Relaxed surfaces of Mn5Ge4O18 (P-421m)

Miller indices refer to the conventional cell with roughly a = 4.4 Å, c = 25.8 Å. A slab's termination, or an adsorbate's site, needn't be the most stable one. Unless it was free, the lattice is the bulk crystal's, which may come from another functional.

A (103) slab (24 Ge, 30 Mn and 108 O atoms), relaxed in r2SCAN:
162
Lattice="4.3943 0 0 0 28.9846 0 0 0 24.9573" pbc="T T F"
O 3.81 5.561 7.015
O 2.8 10.416 7.011
O 3.787 15.238 7.035
O 2.846 0.804 7.081
O 0.997 2.633 7.106
O 1.228 7.489 7.073
O 0.966 12.311 7.099
O 2.896 20.126 7.109
O 3.694 24.932 7.106
O 1.044 21.966 7.201
O 1.171 26.754 7.242
O 1.209 17.089 7.274
Ge 2.123 8.878 7.536
Mn 2.156 18.522 7.531
Mn 0.064 23.345 7.528
Mn 2.123 28.194 7.513
Ge 0.092 4.026 7.571
Ge 0.071 13.699 7.562
Mn 2.126 1.803 8.405
Ge 0.126 6.644 8.355
Ge 2.084 11.473 8.373
Mn 2.153 21.109 8.429
Mn 0.041 25.938 8.418
O 3.11 3.399 8.506
O 3.487 8.213 8.471
O 3.093 13.053 8.497
Mn 0.07 16.273 8.458
O 3.479 17.899 8.506
O 3.13 22.735 8.52
O 3.441 27.561 8.495
O 1.141 0.19 8.595
O 1.172 19.509 8.611
O 1.026 24.343 8.619
O 1.058 5.033 8.693
O 1.15 9.86 8.68
O 1.032 14.68 8.707
O 3.461 1.123 9.754
O 3.151 5.961 9.777
O 3.443 10.794 9.762
O 3.132 15.618 9.79
O 3.486 20.443 9.774
O 3.105 25.274 9.766
O 1.273 2.709 9.901
Ge 2.244 4.324 9.928
O 0.921 7.524 9.86
Ge 4.348 9.151 9.907
O 1.273 12.353 9.883
Ge 2.231 13.979 9.946
O 0.919 17.189 9.93
Mn 4.363 18.814 9.922
O 1.279 22.02 9.924
Mn 2.226 23.638 9.914
O 0.902 26.847 9.918
Mn 4.343 28.459 9.895
Ge 4.386 2.027 11.14
O 3.519 3.681 11.099
Ge 2.219 6.854 11.137
O 3.068 8.514 11.074
Ge 4.37 11.686 11.146
O 3.517 13.34 11.104
O 3.09 18.179 11.105
Mn 0.003 21.358 11.15
O 3.501 23.002 11.104
Mn 2.189 26.179 11.14
O 3.07 27.832 11.084
O 0.863 0.378 11.243
Mn 2.207 16.532 11.168
O 1.338 5.216 11.294
O 0.855 10.042 11.276
O 1.33 14.877 11.302
O 0.884 19.7 11.254
O 1.308 24.528 11.255
O 3.065 1.409 12.402
O 3.524 6.239 12.422
O 3.064 11.07 12.402
O 3.513 15.906 12.413
O 3.077 20.729 12.396
O 3.507 25.555 12.386
Ge 4.391 4.583 12.488
O 1.327 7.753 12.539
Ge 2.196 9.408 12.473
Mn 0.003 14.261 12.505
Mn 2.198 19.076 12.478
Mn 4.389 23.903 12.473
O 1.31 27.071 12.549
Mn 2.196 28.717 12.458
O 0.865 2.922 12.558
O 0.871 12.585 12.559
O 1.314 17.423 12.57
O 0.879 22.25 12.563
O 3.051 3.951 13.684
O 3.537 8.776 13.666
O 3.064 13.615 13.717
O 3.509 18.442 13.7
O 3.075 23.276 13.694
O 3.523 28.102 13.658
Ge 2.171 2.306 13.815
Ge 0.022 7.137 13.823
Ge 2.191 11.966 13.821
Mn 4.392 16.801 13.824
O 1.308 19.976 13.848
Mn 2.198 21.62 13.801
Mn 0.004 26.445 13.793
O 1.316 0.653 13.858
O 0.87 5.479 13.887
O 1.324 10.311 13.862
O 0.878 15.145 13.879
O 0.884 24.797 13.852
Ge 0.029 0.013 15.016
Ge 0.049 9.666 15.032
O 3.103 16.13 15.041
Mn 0.034 19.338 15.031
O 3.482 20.964 15.021
Mn 2.162 24.167 15.034
O 3.108 25.792 15.026
O 3.467 1.64 15.078
Ge 2.15 4.84 15.054
O 3.118 6.468 15.101
O 3.474 11.283 15.06
Mn 2.154 14.519 15.067
O 1.244 3.199 15.2
O 0.955 8.03 15.183
O 1.27 12.869 15.209
O 0.907 17.703 15.197
O 1.286 22.529 15.188
O 0.928 27.359 15.17
O 3.346 4.132 16.281
O 3.256 8.958 16.268
O 3.218 18.649 16.333
O 3.374 23.475 16.331
O 3.223 28.298 16.253
O 3.348 13.803 16.364
O 0.933 20.243 16.435
O 0.892 0.939 16.465
O 1.29 5.78 16.49
O 0.915 10.591 16.454
O 1.259 15.416 16.47
Mn 4.343 21.865 16.517
O 1.279 25.076 16.454
Mn 2.264 26.703 16.505
Ge 4.277 2.518 16.59
Ge 2.324 7.347 16.607
Mn 4.327 12.186 16.554
Mn 2.258 17.04 16.55
Ge 2.265 0.292 17.4
Ge 4.32 5.114 17.425
Ge 2.292 9.964 17.39
Mn 4.337 14.776 17.447
Mn 2.248 19.622 17.419
Mn 4.347 24.451 17.424
O 3.393 16.227 17.71
O 3.201 21.05 17.701
O 3.404 25.89 17.682
O 3.159 1.681 17.863
O 3.425 6.503 17.888
O 1.614 8.43 17.946
O 3.196 11.359 17.853
O 0.653 13.183 17.884
O 1.544 18.026 17.883
O 0.678 22.847 17.85
O 1.587 27.738 17.927
O 0.601 3.575 17.95

A (001) slab (8 Ge, 10 Mn and 36 O atoms), relaxed in r2SCAN:
54
Lattice="4.3943 0 0 0 4.3943 0 0 0 38.6701" pbc="T T F"
O 3.131 0.934 7.129
O 1.263 3.46 7.129
Mn 0 2.197 7.362
Mn 2.197 0 8.403
O 0.87 1.328 8.62
O 3.525 3.067 8.62
O 3.054 0.856 9.976
O 1.341 3.538 9.976
Mn 0 2.197 10.072
Mn 2.197 0 11.379
O 0.859 1.338 11.441
O 3.535 3.056 11.441
O 3.051 0.854 12.857
Mn 0 2.197 12.876
O 1.343 3.54 12.857
Ge 2.197 0 14.285
O 0.853 1.345 14.309
O 3.542 3.05 14.309
O 3.05 0.853 15.734
Ge 0 2.197 15.743
O 1.344 3.541 15.734
Ge 2.197 0 17.173
O 0.854 1.343 17.179
O 3.541 3.051 17.179
O 3.051 0.854 18.613
Ge 0 2.197 18.618
O 1.344 3.541 18.613
Ge 2.197 0 20.05
O 0.854 1.344 20.055
O 3.541 3.051 20.055
O 3.051 0.854 21.489
Ge 0 2.197 21.495
O 1.343 3.541 21.489
Ge 2.197 0 22.925
O 0.853 1.344 22.934
O 3.541 3.05 22.934
O 3.05 0.853 24.359
Ge 0 2.197 24.382
O 1.345 3.542 24.359
Mn 2.197 0 25.793
O 0.854 1.343 25.812
O 3.54 3.051 25.812
O 3.055 0.858 27.227
O 1.339 3.537 27.227
Mn 0 2.197 27.288
Mn 2.197 0 28.598
O 0.859 1.339 28.687
O 3.536 3.056 28.687
O 3.075 0.878 30.042
O 1.319 3.516 30.042
Mn 0 2.197 30.268
Mn 2.197 0 31.287
O 0.937 1.26 31.567
O 3.457 3.134 31.567

A (102) slab (24 Ge, 30 Mn and 108 O atoms), relaxed in r2SCAN:
162
Lattice="4.3943 0 0 0 27.2682 0 0 0 28.6069" pbc="T T F"
O 2.836 19.969 7.15
O 3.808 15.005 7.727
O 1.222 16.91 7.716
Mn 2.146 18.385 7.766
O 2.927 22.664 8.064
O 0.974 12.11 8.221
O 2.802 10.212 8.406
Ge 0.082 13.552 8.481
Mn 2.306 21.064 8.478
O 3.492 17.877 8.787
O 1.194 19.469 8.761
O 1.233 7.32 8.889
Mn 0.073 16.235 8.979
O 2.913 25.33 8.96
O 3.818 5.391 9.107
Ge 2.126 8.763 9.147
Mn 2.282 23.718 9.405
O 3.097 13.051 9.49
O 1.035 14.697 9.47
O 0.996 2.496 9.622
Ge 2.095 11.455 9.603
O 1.203 22.138 9.598
O 3.481 20.554 9.738
O 2.913 0.719 9.825
Ge 0.092 3.946 9.882
O 1.155 9.903 10.137
Mn 4.389 18.922 10.101
O 3.494 8.239 10.163
Ge 0.127 6.659 10.276
O 0.911 17.341 10.332
Mn 2.285 26.399 10.287
O 3.133 15.775 10.394
O 1.219 24.807 10.531
O 3.478 23.257 10.659
O 1.058 5.111 10.844
Ge 2.239 14.167 10.799
O 3.106 3.461 10.89
Mn 2.114 1.835 11.022
O 1.279 12.551 10.964
Mn 0.03 21.659 10.954
O 3.449 10.987 11.065
O 3.086 18.488 11.348
O 0.883 20.022 11.294
O 1.194 0.25 11.392
Ge 4.353 9.374 11.45
O 0.925 7.755 11.639
Mn 2.222 16.862 11.648
O 3.476 25.954 11.553
O 3.156 6.195 11.775
Mn 0.032 24.363 11.873
O 3.527 13.702 12.035
O 1.341 15.249 12.014
Ge 2.254 4.587 12.154
O 0.903 22.734 12.189
Ge 4.375 12.067 12.313
O 3.081 21.194 12.257
O 3.478 1.4 12.439
O 1.284 2.981 12.369
Mn 2.206 19.571 12.602
O 3.072 8.914 12.693
O 0.859 10.458 12.675
Mn 4.392 27.09 12.754
O 1.321 17.944 12.902
Ge 2.224 7.275 12.994
O 3.521 16.422 12.953
O 0.901 25.448 13.096
O 3.093 23.9 13.177
Mn 0.019 14.806 13.307
O 3.529 4.129 13.411
O 1.35 5.673 13.386
Mn 2.218 22.283 13.493
O 3.07 11.639 13.639
O 0.883 13.16 13.584
Ge 0.006 2.5 13.684
O 1.326 20.664 13.828
O 3.519 19.122 13.87
O 0.883 0.882 14.011
Ge 2.203 10.001 13.954
O 3.079 26.613 14.07
Mn 0.009 17.504 14.203
O 1.335 8.371 14.255
O 3.532 6.857 14.352
Mn 2.208 24.992 14.407
O 0.885 15.884 14.534
O 3.081 14.346 14.598
Ge 0.005 5.227 14.654
O 1.32 23.368 14.738
O 3.522 21.837 14.774
Ge 2.204 12.727 14.924
O 3.079 2.068 15.023
O 0.873 3.589 14.968
Mn 0.018 20.21 15.112
O 3.547 9.555 15.222
O 1.331 11.099 15.196
Mn 2.216 0.422 15.301
O 0.892 18.595 15.429
O 3.102 17.048 15.517
Ge 0.026 7.953 15.614
O 3.52 24.553 15.702
O 1.325 26.074 15.657
O 3.056 4.77 15.932
O 0.874 6.314 15.915
Mn 2.192 15.404 15.855
Mn 0.012 22.927 16.001
O 3.48 12.247 16.239
O 1.279 13.827 16.168
Ge 2.178 3.161 16.296
O 0.886 21.305 16.349
O 3.093 19.765 16.413
Ge 0.057 10.641 16.454
O 1.33 1.525 16.573
O 3.54 27.247 16.593
Mn 2.231 18.129 16.738
O 0.959 9.033 16.833
O 3.122 7.473 16.969
O 1.268 16.543 17.045
Mn 0.027 25.634 16.96
Ge 2.156 5.854 17.159
O 3.39 14.978 17.218
O 3.08 22.473 17.306
O 0.889 24.007 17.261
O 1.252 4.241 17.543
O 3.476 2.677 17.643
Mn 4.31 13.393 17.588
Mn 2.223 20.843 17.644
O 0.909 11.767 17.718
Ge 0.042 1.06 17.809
O 3.256 10.116 17.764
O 1.28 19.249 17.948
O 3.394 17.679 18.101
O 0.934 26.72 18.214
Ge 2.324 8.569 18.333
Mn 0.088 16.097 18.323
O 3.107 25.155 18.274
O 1.296 6.989 18.445
O 3.353 5.324 18.471
Mn 2.195 23.575 18.506
Ge 2.289 11.282 18.727
O 0.722 14.508 18.778
O 1.293 21.932 18.875
Ge 4.291 3.772 19.005
O 3.194 12.731 18.988
O 3.421 20.373 18.983
O 3.231 0.531 19.137
O 0.899 2.177 19.118
Mn 0.082 18.785 19.2
Ge 4.323 6.465 19.461
O 1.621 9.837 19.502
O 0.711 17.173 19.633
Mn 2.271 26.26 19.631
O 3.429 7.907 19.719
O 3.397 23.026 19.839
O 1.295 24.617 19.82
Ge 2.279 1.676 20.127
Mn 0.108 21.43 20.126
O 0.605 5.015 20.202
O 3.171 3.117 20.387
O 0.736 19.828 20.55
Mn 4.344 24.109 20.841
O 1.611 0.222 20.882
O 3.42 25.586 20.89
O 0.632 22.529 21.462

A (100) slab (24 Ge, 30 Mn and 108 O atoms), relaxed in r2SCAN:
162
Lattice="4.3943 0 0 0 25.813 0 0 0 26.9829" pbc="T T F"
O 3.752 9.329 7.019
O 3.743 12.191 7.008
O 3.754 15.055 7.01
O 3.679 0.725 7.128
O 3.682 3.596 7.126
O 3.739 6.458 7.076
O 3.706 17.93 7.066
O 3.673 20.793 7.116
O 3.689 23.671 7.14
Mn 4.3 5.038 8.031
Ge 4.282 7.921 8.023
Ge 4.271 10.767 7.987
Ge 4.274 13.618 7.982
Ge 4.281 16.469 8.006
Mn 4.292 19.344 8.006
Mn 4.299 22.225 8.037
Mn 4.295 25.11 8.048
Mn 4.298 2.165 8.053
O 0.959 12.185 8.75
O 0.959 17.867 8.738
O 0.951 0.728 8.781
O 0.949 3.6 8.784
O 0.961 6.51 8.761
O 0.957 9.338 8.769
O 0.959 15.034 8.758
O 0.951 20.79 8.761
O 0.971 23.661 8.752
O 3.075 19.351 9.348
O 3.077 2.156 9.369
O 3.08 5.027 9.358
O 3.073 7.902 9.387
O 3.077 10.755 9.376
O 3.079 13.616 9.37
O 3.078 16.475 9.378
O 3.088 22.233 9.364
O 3.088 25.111 9.38
Mn 2.15 0.72 10.185
Mn 2.15 3.587 10.18
Mn 2.154 6.448 10.186
Ge 2.155 9.319 10.201
Ge 2.156 12.184 10.185
Ge 2.156 15.047 10.189
Ge 2.148 17.917 10.174
Mn 2.151 20.802 10.158
Mn 2.147 23.663 10.169
O 1.284 2.157 11.011
O 1.278 5.019 11.003
O 1.292 7.885 11.031
O 1.294 10.755 11.031
O 1.294 13.616 11.025
O 1.293 16.484 11.022
O 1.288 19.365 10.987
O 1.28 22.23 10.993
O 1.286 25.104 11.006
O 3.49 12.186 11.55
O 3.489 15.054 11.547
O 3.487 17.93 11.535
O 3.49 0.72 11.569
O 3.488 3.585 11.568
O 3.495 6.444 11.575
O 3.49 9.315 11.559
O 3.489 20.806 11.551
O 3.492 23.667 11.561
Mn 4.358 2.148 12.402
Mn 4.357 5.002 12.403
Ge 4.354 7.872 12.408
Ge 4.352 10.751 12.397
Ge 4.354 13.623 12.391
Ge 4.354 16.502 12.383
Mn 4.356 19.39 12.38
Mn 4.359 22.241 12.385
Mn 4.362 25.098 12.394
O 0.862 0.718 13.227
O 0.861 3.581 13.234
O 0.847 6.445 13.242
O 0.83 9.315 13.237
O 0.825 12.188 13.235
O 0.825 15.059 13.228
O 0.835 17.928 13.211
O 0.858 20.803 13.215
O 0.861 23.661 13.217
O 3.022 13.624 13.747
O 3.027 16.497 13.746
O 3.046 19.367 13.742
O 3.059 2.147 13.762
O 3.054 5.009 13.767
O 3.032 7.884 13.771
O 3.023 10.754 13.755
O 3.059 22.231 13.751
O 3.058 25.1 13.763
Mn 2.162 0.711 14.59
Mn 2.16 3.573 14.596
Mn 2.158 6.423 14.603
Ge 2.156 9.311 14.6
Ge 2.156 12.19 14.591
Ge 2.155 15.061 14.585
Ge 2.157 17.941 14.574
Mn 2.162 20.81 14.58
Mn 2.165 23.664 14.586
O 1.292 2.144 15.423
O 1.294 5.006 15.435
O 1.29 7.883 15.447
O 1.292 10.758 15.435
O 1.292 13.626 15.432
O 1.293 16.497 15.423
O 1.297 19.368 15.407
O 1.29 22.227 15.413
O 1.295 25.095 15.417
O 3.478 0.713 15.981
O 3.481 3.582 15.985
O 3.486 6.448 15.994
O 3.49 9.328 15.961
O 3.491 12.197 15.957
O 3.491 15.057 15.951
O 3.488 17.928 15.952
O 3.474 20.793 15.981
O 3.484 23.653 15.977
Mn 4.347 2.147 16.809
Mn 4.345 5.009 16.824
Ge 4.345 7.895 16.809
Ge 4.353 10.765 16.794
Ge 4.353 13.628 16.797
Ge 4.353 16.494 16.781
Mn 4.351 19.365 16.796
Mn 4.35 22.226 16.803
Mn 4.344 25.097 16.808
O 0.89 0.713 17.611
O 0.88 3.579 17.628
O 0.876 6.461 17.635
O 0.88 9.337 17.605
O 0.882 12.197 17.612
O 0.88 15.057 17.606
O 0.875 17.911 17.596
O 0.883 20.785 17.625
O 0.893 23.648 17.602
O 3.147 2.148 18.205
O 3.147 5.023 18.219
O 3.155 7.946 18.244
O 3.156 10.779 18.224
O 3.156 13.627 18.233
O 3.155 16.475 18.214
O 3.158 19.302 18.222
O 3.15 22.21 18.207
O 3.169 25.092 18.226
Mn 2.099 0.712 18.939
Mn 2.102 3.588 18.944
Mn 2.1 23.642 18.933
Mn 2.095 6.469 18.976
Ge 2.084 9.344 18.977
Ge 2.077 12.195 19
Ge 2.074 15.046 18.995
Ge 2.084 17.891 18.959
Mn 2.103 20.773 18.951
O 1.492 25.084 19.839
O 1.487 2.144 19.862
O 1.482 5.019 19.87
O 1.509 7.883 19.917
O 1.541 19.354 19.906
O 1.478 22.218 19.854
O 1.557 10.758 19.973
O 1.545 13.621 19.974
O 1.555 16.483 19.964

A (102) slab (24 Ge, 30 Mn and 108 O atoms), relaxed in r2SCAN:
162
Lattice="4.3943 0 0 0 27.2682 0 0 0 31.4004" pbc="T T F"
O 2.833 3.657 7.187
O 1.215 0.573 7.823
Mn 2.134 2.081 7.833
O 2.894 6.416 8.021
Mn 2.3 4.809 8.466
O 3.498 1.625 8.839
O 1.191 3.215 8.788
O 2.828 9.124 8.878
Mn 0.19 27.224 9.249
Ge 2.297 7.483 9.395
O 0.962 25.7 9.478
O 1.225 5.926 9.621
O 3.494 4.327 9.744
O 2.848 11.82 9.78
Mn 4.365 2.689 10.108
Ge 2.31 10.171 10.26
O 0.925 1.103 10.408
O 3.122 26.806 10.415
O 1.228 8.573 10.543
O 3.504 7.012 10.678
O 2.845 14.51 10.695
Mn 2.083 25.169 10.87
Ge 0.042 5.401 10.992
O 1.316 23.628 11.106
Ge 2.319 12.853 11.162
O 0.886 3.773 11.31
O 3.097 2.229 11.371
O 1.232 11.255 11.427
O 3.504 9.706 11.572
Mn 2.278 0.589 11.703
O 2.865 17.19 11.662
Ge 0.034 8.098 11.902
O 3.522 24.739 12.023
O 1.326 26.277 12.043
Ge 2.317 15.523 12.098
O 0.902 6.474 12.232
O 3.091 4.939 12.265
O 1.239 13.932 12.345
Mn 0.175 23.098 12.443
O 3.508 12.398 12.481
Mn 2.221 3.284 12.638
O 2.929 19.838 12.582
O 0.885 21.534 12.635
Ge 0.038 10.796 12.794
O 1.348 1.673 12.945
O 3.531 0.155 12.978
Mn 2.306 18.237 13.026
O 0.902 9.173 13.138
O 3.099 7.642 13.183
O 1.241 16.601 13.249
Mn 4.357 25.779 13.323
O 3.517 15.086 13.399
Ge 2.238 6.007 13.526
O 3.09 22.63 13.587
Ge 0.041 13.497 13.712
O 0.886 24.187 13.672
Mn 2.18 20.964 13.811
O 3.544 2.858 13.894
O 1.354 4.394 13.861
O 0.903 11.866 14.045
O 3.102 10.342 14.09
O 1.281 19.343 14.21
Mn 0.031 1.204 14.261
O 3.523 17.811 14.286
Ge 2.235 8.719 14.435
Mn 0.053 16.22 14.613
O 3.081 25.341 14.593
O 0.88 26.862 14.574
O 3.561 5.562 14.809
O 1.365 7.094 14.771
Mn 2.258 23.662 14.939
O 3.103 13.044 15.006
O 0.906 14.57 14.958
Ge 0.028 3.923 15.155
O 3.565 20.545 15.187
O 1.38 22.073 15.224
Ge 2.236 11.425 15.34
O 3.112 0.775 15.547
O 0.897 2.311 15.472
Mn 0.027 18.961 15.513
O 3.564 8.267 15.719
O 1.367 9.796 15.684
O 3.096 15.753 15.932
O 0.918 17.288 15.852
Mn 2.227 26.369 15.887
Ge 0.038 6.639 16.063
Ge 2.226 14.142 16.248
O 3.574 23.26 16.165
O 1.366 24.78 16.217
O 3.102 3.494 16.445
O 0.905 5.019 16.397
Mn 0.062 21.667 16.45
O 3.562 10.97 16.632
O 1.365 12.502 16.594
Mn 2.249 1.843 16.789
O 3.079 18.47 16.828
O 0.882 19.989 16.802
Ge 0.038 9.346 16.967
O 1.326 0.252 17.114
Mn 2.229 16.862 17.142
O 3.478 25.986 17.187
O 0.904 7.722 17.313
O 3.099 6.197 17.357
O 3.551 13.672 17.542
O 1.348 15.207 17.509
Mn 4.381 24.365 17.579
Ge 2.238 4.566 17.691
O 3.089 21.147 17.726
O 0.9 22.696 17.8
Ge 0.041 12.058 17.876
O 1.32 2.977 18.003
Mn 2.156 19.56 18.075
O 3.438 1.46 18.152
O 0.902 10.422 18.22
O 3.099 8.89 18.264
O 1.333 17.912 18.422
Mn 0.11 27.091 18.374
O 3.547 16.394 18.46
Ge 2.235 7.267 18.608
O 3.118 23.762 18.742
Mn 0.026 14.784 18.765
O 0.733 25.49 18.812
O 1.311 5.665 18.921
Mn 2.372 22.224 18.948
O 3.436 4.13 19.057
O 0.894 13.126 19.138
O 3.1 11.59 19.17
Ge 0.119 2.538 19.303
O 3.515 19.048 19.358
O 1.337 20.593 19.386
Ge 2.232 9.966 19.5
O 0.668 0.87 19.738
Mn 0.081 17.481 19.704
O 1.307 8.357 19.83
O 3.429 6.807 19.975
O 0.902 15.84 20.03
O 3.084 14.291 20.092
Ge 0.121 5.208 20.24
O 3.503 21.69 20.297
Ge 2.24 12.663 20.41
Mn 4.271 20.152 20.534
O 0.647 3.55 20.706
O 1.307 11.051 20.724
O 3.425 9.489 20.859
O 3.129 16.957 20.998
O 0.936 18.522 20.992
Ge 0.113 7.891 21.142
Mn 2.17 15.374 21.296
O 0.651 6.242 21.622
O 1.298 13.736 21.657
O 3.422 12.137 21.781
Ge 0.1 10.579 22.007
O 3.179 19.631 21.961
Mn 2.386 18.107 22.157
O 0.63 8.938 22.524
O 3.39 14.846 22.615
O 1.302 16.435 22.568
Mn 0.104 13.253 22.936
O 0.697 11.645 23.381
Mn 4.332 15.979 23.571
O 3.413 17.484 23.585
O 0.636 14.401 24.217

A (101) slab (24 Ge, 30 Mn and 108 O atoms), relaxed in r2SCAN:
162
Lattice="4.3943 0 0 0 26.1844 0 0 0 28.9533" pbc="T T F"
O 2.739 18.485 7.102
O 2.907 21.354 7.612
O 3.914 11.009 8.02
O 1.236 15.64 7.983
Ge 2.124 17.106 8.051
O 2.886 24.153 8.094
Mn 2.256 19.843 8.302
O 3.708 13.852 8.45
O 2.89 0.775 8.548
Mn 2.27 22.615 8.768
O 1.019 8.178 8.938
O 1.159 18.366 8.876
O 2.906 3.573 9.009
Ge 0.129 9.644 8.994
O 3.507 16.731 9.113
Ge 4.317 12.371 9.206
O 1.212 21.081 9.249
Mn 2.27 25.422 9.231
O 2.93 6.355 9.43
Ge 0.134 15.138 9.439
O 3.445 19.562 9.621
Mn 2.271 2.046 9.701
O 1.193 23.888 9.692
O 1.069 10.929 9.82
Mn 2.296 4.859 10.136
O 3.127 9.294 10.054
O 1.032 13.613 10.134
O 3.468 22.359 10.078
O 1.216 0.506 10.186
Mn 4.376 18.003 10.233
Ge 2.12 7.676 10.412
O 3.472 25.181 10.543
O 1.221 3.323 10.646
O 3.171 12.098 10.587
O 0.918 16.432 10.648
Mn 0.001 20.827 10.654
O 3.486 1.812 11.004
O 3.138 14.936 10.983
O 1.222 6.168 11.077
Mn 0.02 23.647 11.102
Ge 2.246 10.554 11.196
O 0.852 19.283 11.261
O 3.487 4.632 11.473
O 3.06 17.757 11.534
Mn 0.02 0.277 11.567
O 1.312 8.985 11.599
Ge 2.252 13.413 11.573
O 0.878 22.09 11.689
O 3.493 7.48 11.899
Mn 0.031 3.096 12.03
O 3.067 20.584 12.004
Ge 2.229 16.181 12.059
O 0.89 24.909 12.147
O 1.381 11.854 12.214
Ge 0.001 5.954 12.476
O 3.56 10.319 12.467
O 3.072 23.404 12.464
O 0.892 1.545 12.616
O 1.346 14.654 12.649
Mn 2.193 19.034 12.608
O 3.077 0.037 12.93
Ge 0.013 8.73 12.982
O 3.56 13.155 12.956
O 0.88 4.384 13.076
O 1.315 17.46 13.137
Mn 2.204 21.859 13.056
O 3.079 2.861 13.401
O 3.534 15.968 13.438
Ge 0.045 11.605 13.547
Mn 2.206 24.675 13.514
O 0.885 7.195 13.57
O 1.314 20.307 13.646
O 3.081 5.697 13.859
O 3.507 18.801 13.924
Mn 2.207 1.314 13.973
Ge 0.02 14.43 14.023
O 0.908 10.021 14.07
O 1.312 23.135 14.099
O 3.092 8.512 14.333
Mn 2.206 4.134 14.446
O 3.51 21.62 14.392
Mn 0.009 17.256 14.508
O 0.895 12.877 14.62
O 1.312 25.947 14.565
O 3.508 24.445 14.85
Ge 2.217 6.96 14.93
O 3.106 11.368 14.884
O 1.31 2.589 15.031
Mn 0.008 20.076 14.983
O 0.885 15.693 15.094
O 3.513 1.083 15.305
Ge 2.242 9.784 15.406
O 3.083 14.194 15.383
Mn 0.006 22.896 15.438
O 1.337 5.422 15.516
O 0.885 18.529 15.55
O 3.513 3.929 15.815
O 3.078 17.005 15.88
Mn 0.011 25.716 15.894
O 1.363 8.235 15.998
Ge 2.21 12.659 15.972
O 0.877 21.35 16.023
Mn 4.391 2.355 16.346
O 3.543 6.735 16.304
O 3.094 19.844 16.344
O 1.362 11.07 16.486
Ge 2.199 15.435 16.477
O 0.877 24.172 16.488
O 3.578 9.535 16.739
O 3.081 22.668 16.802
Ge 0.031 5.208 16.895
Mn 2.226 18.292 16.924
O 0.869 0.805 16.951
O 1.295 13.909 17.054
O 3.078 25.481 17.261
O 0.862 3.632 17.42
Ge 0.054 7.976 17.381
O 3.509 12.405 17.354
Mn 2.219 21.109 17.391
O 1.289 16.757 17.481
O 3.048 2.107 17.692
Ge 0.048 10.836 17.757
Mn 2.214 23.931 17.842
O 3.419 15.221 17.877
O 1.277 19.577 17.94
O 0.94 6.453 17.971
Mn 2.201 0.564 18.3
O 3.114 4.958 18.306
O 3.418 18.066 18.311
O 0.973 9.291 18.367
O 1.273 22.404 18.407
Ge 4.317 13.714 18.541
Mn 2.178 3.386 18.722
O 3.229 7.777 18.819
Mn 0.099 16.531 18.819
O 3.39 20.876 18.794
O 0.93 12.095 18.899
O 1.283 25.206 18.884
O 3.266 10.46 19.134
O 3.41 23.697 19.235
O 1.248 1.826 19.333
Mn 0.075 19.343 19.255
Ge 2.33 6.251 19.514
O 0.733 15.034 19.524
O 3.412 0.308 19.698
Ge 2.119 9.019 19.747
Mn 0.072 22.159 19.719
O 1.309 4.659 19.841
O 0.716 17.816 19.941
Ge 2.326 11.745 19.959
O 3.215 13.211 20.015
O 3.355 3.023 20.078
Mn 0.072 24.955 20.182
O 0.688 20.62 20.39
O 1.511 7.538 20.504
Mn 0.06 1.545 20.653
Ge 4.32 4.282 20.902
O 1.716 10.38 20.933
O 0.695 23.417 20.871
O 3.433 5.749 20.97
O 0.703 0.037 21.346
O 0.541 2.905 21.852
